Relaxed surfaces of Ca2Ga2O5 (Ima2)

Miller indices refer to the conventional cell with roughly a = 14.7 Å, b = 5.6 Å, c = 5.4 Å. A slab's termination, or an adsorbate's site, needn't be the most stable one. Unless it was free, the lattice is the bulk crystal's, which may come from another functional.

A (010) slab (16 Ca, 16 Ga and 40 O atoms), relaxed in r2SCAN+rVV10:
72
Lattice="5.333 0 0 0 14.5439 0 0 0 26.0827" pbc="T T F"
O 1.496 7.366 7.837
O 1.496 14.45 7.837
O 2.019 10.908 8.16
O 4.986 2.039 8.378
O 4.986 5.232 8.378
Ca 2.684 1.6 8.547
Ca 2.684 5.672 8.547
Ga 0.321 10.908 8.634
Ca 2.677 8.947 8.921
Ca 2.677 12.869 8.921
Ga 0.102 0.199 8.951
Ga 0.102 7.073 8.951
Ga 0.104 3.636 9.123
O 4.976 9.335 9.157
O 4.976 12.481 9.157
O 1.995 3.636 9.42
O 3.801 0.186 9.975
O 3.801 7.086 9.975
O 1.095 0.283 10.543
O 1.095 6.989 10.543
O 4.704 3.636 10.853
Ga 2.829 3.636 11.119
O 2.364 9.321 11.232
O 2.364 12.495 11.232
Ca 5.298 8.842 11.446
Ca 5.298 12.974 11.446
Ga 2.594 7.278 11.617
Ga 2.594 14.537 11.617
Ca 5.236 1.641 11.88
Ca 5.236 5.631 11.88
O 2.53 2.076 11.99
O 2.53 5.196 11.99
Ga 2.79 10.908 12.032
O 4.662 10.908 12.34
O 4.032 7.46 12.821
O 4.032 14.356 12.821
O 1.366 7.46 13.262
O 1.366 14.356 13.262
O 1.996 10.908 13.743
O 5.197 2.076 14.093
O 5.197 5.196 14.093
Ga 0.123 10.908 14.051
Ca 2.569 1.641 14.203
Ca 2.569 5.631 14.203
Ga 5.26 7.278 14.466
Ga 5.26 14.537 14.466
Ca 2.631 8.842 14.637
Ca 2.631 12.974 14.637
O 5.03 9.321 14.85
O 5.03 12.495 14.85
Ga 0.163 3.636 14.964
O 2.038 3.636 15.229
O 3.761 0.283 15.54
O 3.761 6.989 15.54
O 1.135 0.186 16.107
O 1.135 7.086 16.107
O 4.662 3.636 16.663
O 2.31 9.335 16.926
O 2.31 12.481 16.926
Ga 2.77 3.636 16.96
Ga 2.768 0.199 17.132
Ga 2.768 7.073 17.132
Ca 0.011 8.947 17.162
Ca 0.011 12.869 17.162
Ga 2.988 10.908 17.449
Ca 0.018 1.6 17.536
Ca 0.018 5.672 17.536
O 2.32 2.039 17.704
O 2.32 5.232 17.704
O 4.686 10.908 17.922
O 4.163 7.366 18.246
O 4.163 14.45 18.246

A (010) slab (16 Ca, 16 Ga and 40 O atoms), relaxed in r2SCAN+rVV10 with the first 34 atoms held:
72
Lattice="5.333 0 0 0 14.5439 0 0 0 28.8606" pbc="T T F"
Ca 5.315 1.558 11.804
Ca 5.315 5.714 11.804
O 2.422 2.051 12.044
O 2.422 5.221 12.044
Ga 2.838 10.908 12.043
O 4.709 10.908 12.336
O 3.93 7.482 13.017
O 3.93 14.334 13.017
O 1.263 7.482 13.066
O 1.263 14.334 13.066
O 2.042 10.908 13.746
O 5.088 2.051 14.039
O 5.088 5.221 14.039
Ga 0.171 10.908 14.04
Ca 2.648 1.558 14.279
Ca 2.648 5.714 14.279
Ga 5.253 0 14.43
Ga 5.253 7.272 14.43
Ca 2.648 8.83 14.581
Ca 2.648 12.986 14.581
Ga 0.171 3.636 14.821
O 5.088 9.323 14.822
O 5.088 12.493 14.822
O 2.042 3.636 15.114
O 1.263 0.21 15.795
O 3.93 0.21 15.844
O 1.263 7.062 15.795
O 3.93 7.062 15.844
O 4.709 3.636 16.524
Ga 2.838 3.636 16.818
O 2.422 9.323 16.817
O 2.422 12.493 16.817
Ca 5.315 8.83 17.057
Ca 5.315 12.986 17.057
O 4.665 3.882 7.603
O 1.722 7.003 7.712
Ca 2.781 4.976 7.824
Ga 0.303 7.095 8.815
Ca 2.693 8.638 8.935
O 4.872 8.746 9.147
Ga 5.265 4.049 9.234
O 4.453 5.879 9.518
O 1.759 3.909 9.557
O 1.367 7.188 10.415
O 4.204 0.073 10.481
O 4.609 3.562 10.929
Ga 2.739 3.627 11.097
O 2.53 9.348 11.175
O 2.308 12.522 11.3
Ca 0.083 8.933 11.352
Ca 5.331 12.975 11.506
Ga 2.774 14.45 11.617
Ga 2.546 7.175 11.777
Ga 2.546 14.447 17.083
Ga 2.774 7.178 17.243
Ca 5.331 5.703 17.355
Ca 0.083 1.662 17.509
O 2.308 5.25 17.56
O 2.53 2.076 17.686
Ga 2.739 10.899 17.764
O 4.609 10.833 17.932
O 4.204 7.345 18.379
O 1.367 14.46 18.446
O 1.759 11.181 19.303
O 4.453 13.151 19.342
Ga 5.265 11.321 19.627
O 4.872 1.474 19.713
Ca 2.693 1.366 19.926
Ga 0.303 14.367 20.046
Ca 2.781 12.248 21.037
O 1.722 14.275 21.149
O 4.665 11.154 21.258

A (110) slab (16 Ca, 16 Ga and 40 O atoms), relaxed in r2SCAN+rVV10 with the first 34 atoms held:
72
Lattice="8.2285 0 0 -3.4564 10.0905 0 0 0 25.4" pbc="T T F"
O 4.656 2.255 10.764
Ca 6.971 2.407 10.802
O 2.928 7.3 10.764
Ca 5.242 7.452 10.802
Ga 4.149 4.059 11.038
Ga 2.42 9.104 11.038
O 5.679 5.022 11.203
O 3.95 10.068 11.203
O 0.266 4.393 11.305
O -1.463 9.438 11.305
O 1.146 1.876 11.35
O -0.582 6.921 11.35
Ca 3.298 1.149 12.285
O 2.877 4.063 12.334
Ca 1.569 6.194 12.285
O 1.149 9.108 12.334
Ga 0.986 3.241 12.7
Ga -0.743 8.286 12.7
Ca 0.442 0.171 13.115
O 7.216 2.73 13.066
Ca -1.286 5.216 13.115
O 5.488 7.776 13.066
O 1.696 2.064 14.05
O -0.033 7.109 14.05
O 0.848 4.592 14.095
O -0.88 9.637 14.095
O 4.414 1.771 14.197
O 2.686 6.816 14.197
Ga 6.214 1.948 14.362
Ga 4.486 6.993 14.362
O 6.919 0.211 14.636
Ca 3.269 3.958 14.598
O 5.191 5.257 14.636
Ca 1.541 9.003 14.598
O 3.237 7.216 7.652
O 5.249 1.909 7.806
Ca 6.77 0.202 7.996
Ga 4.951 7.457 7.991
Ca 5.423 4.106 8.151
O -2.128 6.319 8.669
O -2.835 8.954 8.826
O 2.517 0.941 9.04
O -0.144 1.472 8.994
O -0.888 3.958 9.012
O 0.706 6.381 9.026
Ga 4.26 1.279 9.171
Ga 2.491 6.343 9.163
Ca 1.256 3.203 9.315
O 3.308 4.633 9.364
Ca -0.344 8.452 9.426
O 1.613 9.644 9.429
Ga -0.685 5.458 10.042
Ga 0.94 0.43 10.07
Ga 2.659 0.927 15.299
Ga 0.961 6.052 15.302
O 4.972 8.001 15.903
Ca 0.427 3.103 15.973
O 6.312 2.871 16.066
Ca -0.876 8.074 16.184
Ga 4.451 9.812 16.221
Ga 5.997 4.764 16.267
O -0.578 5.465 16.349
O 3.788 0.007 16.401
O 1.051 0.899 16.355
O 1.337 7.404 16.468
O 2.285 4.175 16.616
Ca 3.301 7.311 17.4
O 4.723 5.322 17.495
Ca 5.256 1.079 17.612
O 3.348 9.548 17.613
Ga 3.595 3.899 17.815
O 4.095 2.543 18.727

A (211) slab (16 Ca, 16 Ga and 40 O atoms), relaxed in r2SCAN+rVV10 with the first 27 atoms held:
72
Lattice="7.7012 0 0 -0.1575 8.227 0 0 0 27.9343" pbc="T T F"
O 5.741 1.123 11.602
Ca -0.097 5.106 11.906
O 2.456 0.869 12.082
Ca 3.972 5.008 12.092
Ga 1.604 2.383 12.609
O 1.956 6.273 12.581
O 5.807 6.645 12.778
Ga 6.018 2.13 13.087
O 5.741 3.925 13.085
Ca 3.754 7.86 13.363
Ca 0.122 7.762 13.549
O 0.096 1.847 13.623
O 2.456 3.671 13.564
O 0.145 5.358 14.311
Ga 2.059 5.555 14.389
Ga 5.91 5.555 14.389
O 4.934 1.404 14.46
O 3.995 5.73 14.508
O 1.891 7.55 15.003
Ca 3.912 3.307 15.307
Ca 0.279 3.209 15.492
O 6.307 7.297 15.482
Ga 5.612 0.584 16.01
O 5.964 4.474 15.982
O 2.113 4.846 16.179
Ga 2.325 0.331 16.488
O 2.048 2.126 16.485
O -0.004 0.615 7.515
O 3.874 0.871 7.469
Ga 5.789 1.117 7.776
Ga 1.893 1.264 7.793
O 5.182 5.48 7.762
O 1.5 2.972 8.204
Ca 7.202 6.541 8.495
Ca 3.642 6.913 8.483
O 5.902 2.585 8.881
Ga 5.217 4.279 9.095
O 5.613 8.074 9.173
O 2.076 0.318 9.369
O 1.594 5.799 9.504
Ga 1.936 4.001 9.624
Ca 7.615 1.43 10.01
O 3.701 3.753 10.143
Ca 4.002 1.419 10.218
O 6.089 5.42 10.31
O 3.811 7.137 10.878
Ga 1.871 7.33 10.918
Ga 5.744 7.312 10.995
O 0.933 3.23 11.059
O -0.015 7.558 11.078
Ca 0.109 6.035 16.744
O 6.518 1.875 16.898
Ca 4.112 6.004 16.886
O 4.111 0.105 17.035
O 4.147 3.601 17.703
Ga 6.04 3.605 17.744
Ga 2.228 3.657 17.804
O 0.245 3.909 17.812
O 1.146 7.818 17.92
O 5.804 5.881 18.502
Ca 0.287 1.547 18.617
O 2.405 5.312 18.842
Ca 4.291 1.277 19.235
O 2.141 2.662 19.469
Ga 1.932 6.981 19.465
O 6.043 3.291 19.642
Ga 6.532 7.086 19.604
O 6.374 0.544 19.728
Ca 4.285 4.697 19.831
Ca 0.444 4.222 20.035
O 3.442 7.582 20.158
O 0.354 6.451 20.376

A (010) slab (16 Ca, 16 Ga and 40 O atoms), relaxed in r2SCAN+rVV10:
72
Lattice="5.333 0 0 0 14.5439 0 0 0 26.1805" pbc="T T F"
O 1.059 0.089 7.819
O 1.059 7.183 7.819
O 4.655 3.636 8.176
O 2.702 9.308 8.446
O 2.702 12.508 8.446
Ca 5.158 8.835 8.493
Ca 5.158 12.981 8.493
Ga 2.998 3.636 8.775
Ca 0.074 1.706 8.984
Ca 0.074 5.566 8.984
Ga 2.393 7.472 9.005
Ga 2.393 14.344 9.005
Ga 2.922 10.908 9.248
O 2.331 2.092 9.334
O 2.331 5.18 9.334
O 4.853 10.908 9.444
O 4.057 7.369 9.908
O 4.057 14.447 9.908
O 1.405 7.568 10.618
O 1.405 14.248 10.618
O 2.087 10.908 10.94
Ga 0.206 10.908 11.164
O 5.133 2.033 11.306
O 5.133 5.239 11.306
Ca 2.609 1.558 11.532
Ca 2.609 5.714 11.532
Ga 5.22 0.002 11.654
Ga 5.22 7.27 11.654
Ca 2.654 8.922 11.96
O 5.024 9.369 12.004
O 5.024 12.446 12.004
Ca 2.654 12.894 11.96
Ga 0.177 3.636 12.087
O 2.046 3.636 12.398
O 3.806 0.153 12.914
O 3.806 7.119 12.914
O 1.14 0.153 13.267
O 1.14 7.119 13.267
O 4.713 3.636 13.783
Ga 2.844 3.636 14.094
Ca 5.32 8.922 14.221
O 2.358 9.369 14.177
O 2.358 12.446 14.177
Ca 5.32 12.894 14.221
Ga 2.553 0.002 14.526
Ga 2.553 7.27 14.526
Ca 5.275 1.558 14.648
Ca 5.275 5.714 14.648
O 2.466 2.033 14.874
O 2.466 5.239 14.874
Ga 2.873 10.908 15.017
O 4.753 10.908 15.241
O 4.072 7.568 15.563
O 4.072 14.248 15.563
O 1.39 7.369 16.272
O 1.39 14.447 16.272
O 2.186 10.908 16.737
O 4.998 2.092 16.847
O 4.998 5.18 16.847
Ga 0.255 10.908 16.933
Ca 2.741 1.706 17.196
Ca 2.741 5.566 17.196
Ga 5.06 7.472 17.175
Ga 5.06 14.344 17.175
Ga 0.332 3.636 17.406
Ca 2.491 8.835 17.688
O 0.036 9.308 17.735
O 0.036 12.508 17.735
Ca 2.491 12.981 17.688
O 1.989 3.636 18.004
O 3.725 0.089 18.361
O 3.725 7.183 18.361

A (010) slab (24 Ca, 24 Ga and 60 O atoms), relaxed in r2SCAN+rVV10 with the first 40 atoms held:
108
Lattice="5.333 0 0 0 14.5439 0 0 0 31.6385" pbc="T T F"
O 3.93 7.482 13.017
O 3.93 14.334 13.017
O 1.263 7.482 13.066
O 1.263 14.334 13.066
O 2.042 10.908 13.746
O 5.088 2.051 14.039
O 5.088 5.221 14.039
Ga 0.171 10.908 14.04
Ca 2.648 1.558 14.279
Ca 2.648 5.714 14.279
Ga 5.253 0 14.43
Ga 5.253 7.272 14.43
Ca 2.648 8.83 14.581
Ca 2.648 12.986 14.581
Ga 0.171 3.636 14.821
O 5.088 9.323 14.822
O 5.088 12.493 14.822
O 2.042 3.636 15.114
O 1.263 0.21 15.795
O 3.93 0.21 15.844
O 1.263 7.062 15.795
O 3.93 7.062 15.844
O 4.709 3.636 16.524
Ga 2.838 3.636 16.818
O 2.422 9.323 16.817
O 2.422 12.493 16.817
Ca 5.315 8.83 17.057
Ca 5.315 12.986 17.057
Ga 2.587 0 17.208
Ga 2.587 7.272 17.208
Ca 5.315 1.558 17.359
Ca 5.315 5.714 17.359
O 2.422 2.051 17.6
O 2.422 5.221 17.6
Ga 2.838 10.908 17.598
O 4.709 10.908 17.892
O 1.263 7.482 18.622
O 3.93 7.482 18.573
O 1.263 14.334 18.622
O 3.93 14.334 18.573
O 1.54 7.353 7.811
O 1.54 14.463 7.811
O 2.05 10.908 8.211
O 4.958 2.026 8.44
O 4.958 5.246 8.44
Ga 0.34 10.908 8.64
Ca 2.676 1.581 8.704
Ca 2.676 5.691 8.704
Ga 0.131 0.182 8.923
Ga 0.131 7.09 8.923
Ca 2.695 8.935 8.934
Ca 2.695 12.881 8.934
O 5.003 9.317 9.135
O 5.003 12.499 9.135
Ga 0.09 3.636 9.162
O 1.971 3.636 9.506
O 3.894 0.16 10.116
O 3.894 7.112 10.116
O 1.189 0.328 10.45
O 1.189 6.944 10.45
O 4.69 3.636 10.897
Ga 2.822 3.636 11.213
O 2.397 9.32 11.233
O 2.397 12.496 11.233
Ca 5.3 8.809 11.456
Ca 5.3 13.007 11.456
Ga 2.588 7.28 11.648
Ga 2.588 14.535 11.648
Ca 5.25 1.603 11.837
Ca 5.25 5.669 11.837
O 2.526 2.059 12.048
O 2.526 5.213 12.048
Ga 2.823 10.908 12.027
O 4.703 10.908 12.319
O 2.037 10.908 19.319
O 5.192 2.059 19.59
O 5.192 5.213 19.59
Ga 0.156 10.908 19.611
Ca 2.584 1.603 19.802
Ca 2.584 5.669 19.802
Ga 5.255 7.28 19.99
Ga 5.255 14.535 19.99
Ca 2.633 8.809 20.182
Ca 2.633 13.007 20.182
Ga 0.155 3.636 20.426
O 5.064 9.32 20.405
O 5.064 12.496 20.405
O 2.024 3.636 20.741
O 3.856 0.328 21.189
O 3.856 6.944 21.189
O 1.227 0.16 21.523
O 1.227 7.112 21.523
O 4.637 3.636 22.133
Ga 2.757 3.636 22.476
O 2.336 9.317 22.503
O 2.336 12.499 22.503
Ga 2.797 0.182 22.716
Ga 2.797 7.09 22.716
Ca 0.029 8.935 22.704
Ca 0.029 12.881 22.704
Ca 0.01 1.581 22.934
Ca 0.01 5.691 22.934
Ga 3.007 10.908 22.999
O 2.292 2.026 23.199
O 2.292 5.246 23.199
O 4.717 10.908 23.427
O 4.207 7.353 23.827
O 4.207 14.463 23.827

A (010) slab (24 Ca, 24 Ga and 60 O atoms), relaxed in r2SCAN+rVV10 with the first 40 atoms held:
108
Lattice="5.333 0 0 0 14.5439 0 0 0 31.7363" pbc="T T F"
O 1.263 0.21 13.066
O 3.93 0.21 13.115
O 1.263 7.062 13.066
O 3.93 7.062 13.115
O 4.709 3.636 13.795
Ga 2.838 3.636 14.089
O 2.422 9.323 14.088
O 2.422 12.493 14.088
Ca 5.315 8.83 14.328
Ca 5.315 12.986 14.328
Ga 2.587 0 14.479
Ga 2.587 7.272 14.479
Ca 5.315 1.558 14.63
Ca 5.315 5.714 14.63
O 2.422 2.051 14.871
O 2.422 5.221 14.871
Ga 2.838 10.908 14.87
O 4.709 10.908 15.163
O 3.93 7.482 15.844
O 3.93 14.334 15.844
O 1.263 7.482 15.893
O 1.263 14.334 15.893
O 2.042 10.908 16.573
O 5.088 2.051 16.865
O 5.088 5.221 16.865
Ga 0.171 10.908 16.867
Ca 2.648 1.558 17.106
Ca 2.648 5.714 17.106
Ga 5.253 0 17.257
Ga 5.253 7.272 17.257
Ca 2.648 8.83 17.408
Ca 2.648 12.986 17.408
Ga 0.171 3.636 17.647
O 5.088 9.323 17.649
O 5.088 12.493 17.649
O 2.042 3.636 17.941
O 1.263 0.21 18.622
O 1.263 7.062 18.622
O 3.93 0.21 18.671
O 3.93 7.062 18.671
O 1.038 0.082 7.802
O 1.038 7.19 7.802
O 4.655 3.636 8.219
O 2.776 9.298 8.487
O 2.776 12.518 8.487
Ca 5.19 8.823 8.663
Ca 5.19 12.993 8.663
Ga 2.991 3.636 8.795
Ca 0.065 1.695 8.997
Ca 0.065 5.577 8.997
Ga 2.386 7.466 8.979
Ga 2.386 14.35 8.979
O 2.322 2.083 9.336
O 2.322 5.189 9.336
Ga 2.942 10.908 9.287
O 4.857 10.908 9.558
O 3.976 7.358 10.047
O 3.976 14.457 10.047
O 1.31 7.651 10.509
O 1.31 14.164 10.509
O 2.089 10.908 10.981
O 5.108 2.038 11.314
O 5.108 5.234 11.314
Ga 0.211 10.908 11.283
Ca 2.641 1.539 11.535
Ca 2.641 5.733 11.535
Ga 5.251 0.009 11.69
Ga 5.251 7.263 11.69
Ca 2.685 8.876 11.89
Ca 2.685 12.94 11.89
Ga 0.182 3.636 12.091
O 5.029 9.346 12.087
O 5.029 12.47 12.087
O 2.056 3.636 12.378
O 4.723 3.636 19.358
Ga 2.848 3.636 19.645
O 2.363 9.346 19.649
O 2.363 12.47 19.649
Ca 0.019 8.876 19.846
Ca 0.019 12.94 19.846
Ga 2.585 0.009 20.046
Ga 2.585 7.263 20.046
Ca 5.307 1.539 20.201
Ca 5.307 5.733 20.201
O 2.442 2.038 20.423
O 2.442 5.234 20.423
Ga 2.878 10.908 20.454
O 4.755 10.908 20.755
O 3.977 7.651 21.227
O 3.977 14.164 21.227
O 1.31 7.358 21.69
O 1.31 14.457 21.69
O 2.19 10.908 22.178
O 4.989 2.083 22.401
O 4.989 5.189 22.401
Ga 0.276 10.908 22.449
Ca 2.732 1.695 22.74
Ca 2.732 5.577 22.74
Ga 5.052 7.466 22.757
Ga 5.052 14.35 22.757
Ga 0.324 3.636 22.941
Ca 2.523 8.823 23.074
Ca 2.523 12.993 23.074
O 0.109 9.298 23.25
O 0.109 12.518 23.25
O 1.989 3.636 23.518
O 3.705 0.082 23.934
O 3.705 7.19 23.934
